Relaxed crystal structures

RhSi (Pm-3m), relaxed in r2SCAN:
{"group": "Pm-3m", "cell": {"a": 2.952}, "sites": [["Rh", "1a", 0, 0, 0], ["Si", "1b", 0.5, 0.5, 0.5]]}

MgPd2Si (Fm-3m), relaxed in r2SCAN:
{"group": "Fm-3m", "cell": {"a": 6.124}, "sites": [["Mg", "4b", 0.5, 0.5, 0.5], ["Pd", "8c", 0.25, 0.25, 0.25], ["Si", "4a", 0, 0, 0]]}

Mg2Pd4SnSi (P4/mmm), relaxed in r2SCAN:
{"group": "P4/mmm", "cell": {"a": 4.339, "c": 6.608}, "sites": [["Si", "1a", 0, 0, 0], ["Sn", "1d", 0.5, 0.5, 0.5], ["Mg", "1c", 0.5, 0.5, 0], ["Mg", "1b", 0, 0, 0.5], ["Pd", "4i", 0, 0.5, 0.2246]]}

Mg2Pd4GeSi (P4/mmm), relaxed in r2SCAN:
{"group": "P4/mmm", "cell": {"a": 4.331, "c": 6.291}, "sites": [["Si", "1a", 0, 0, 0], ["Ge", "1d", 0.5, 0.5, 0.5], ["Mg", "1c", 0.5, 0.5, 0], ["Mg", "1b", 0, 0, 0.5], ["Pd", "4i", 0, 0.5, 0.239]]}

Mg2Pd4SnSi (R-3m), relaxed in r2SCAN:
{"group": "R-3m", "cell": {"a": 4.445, "c": 21.852}, "sites": [["Si", "3a", 0, 0, 0], ["Sn", "3b", 0, 0, 0.5], ["Mg", "6c", 0, 0, 0.2492], ["Pd", "6c", 0, 0, 0.1133], ["Pd", "6c", 0, 0, 0.3692]]}

MgPd4Al2Si (P4/mmm), relaxed in r2SCAN:
{"group": "P4/mmm", "cell": {"a": 4.282, "c": 6.236}, "sites": [["Si", "1a", 0, 0, 0], ["Al", "1d", 0.5, 0.5, 0.5], ["Mg", "1c", 0.5, 0.5, 0], ["Al", "1b", 0, 0, 0.5], ["Pd", "4i", 0, 0.5, 0.2557]]}

MgPd5Al3Si (R3m), relaxed in r2SCAN:
{"group": "R3m", "cell": {"a": 4.326, "c": 26.523}, "sites": [["Si", "3a", 0, 0, 0], ["Al", "3a", 0, 0, 0.1965], ["Mg", "3a", 0, 0, 0.397], ["Al", "3a", 0, 0, 0.5958], ["Al", "3a", 0, 0, 0.7981], ["Pd", "3a", 0, 0, 0.0992], ["Pd", "3a", 0, 0, 0.2952], ["Pd", "3a", 0, 0, 0.4995], ["Pd", "3a", 0, 0, 0.6913], ["Pd", "3a", 0, 0, 0.9006]]}

MgPd5In3Si (R3m), relaxed in PBEsol:
{"group": "R3m", "cell": {"a": 4.496, "c": 27.709}, "sites": [["Si", "3a", 0, 0, 0], ["In", "3a", 0, 0, 0.1943], ["Mg", "3a", 0, 0, 0.3942], ["In", "3a", 0, 0, 0.5937], ["In", "3a", 0, 0, 0.7919], ["Pd", "3a", 0, 0, 0.0883], ["Pd", "3a", 0, 0, 0.2999], ["Pd", "3a", 0, 0, 0.4937], ["Pd", "3a", 0, 0, 0.6896], ["Pd", "3a", 0, 0, 0.9094]]}

MgPd4In2Si (P4/mmm), relaxed in r2SCAN:
{"group": "P4/mmm", "cell": {"a": 4.365, "c": 6.678}, "sites": [["Si", "1a", 0, 0, 0], ["In", "1d", 0.5, 0.5, 0.5], ["Mg", "1c", 0.5, 0.5, 0], ["In", "1b", 0, 0, 0.5], ["Pd", "4i", 0, 0.5, 0.2207]]}

RhSi (Pnma), relaxed in PBEsol:
{"group": "Pnma", "cell": {"a": 5.537, "b": 3.061, "c": 6.369}, "sites": [["Rh", "4c", 0.0031, 0.25, 0.2019], ["Si", "4c", 0.1851, 0.25, 0.5561]]}

Mg2Pd4PbSi (R-3m), relaxed in r2SCAN:
{"group": "R-3m", "cell": {"a": 4.441, "c": 22.922}, "sites": [["Si", "3a", 0, 0, 0], ["Pb", "3b", 0, 0, 0.5], ["Mg", "6c", 0, 0, 0.2512], ["Pd", "6c", 0, 0, 0.1052], ["Pd", "6c", 0, 0, 0.3657]]}
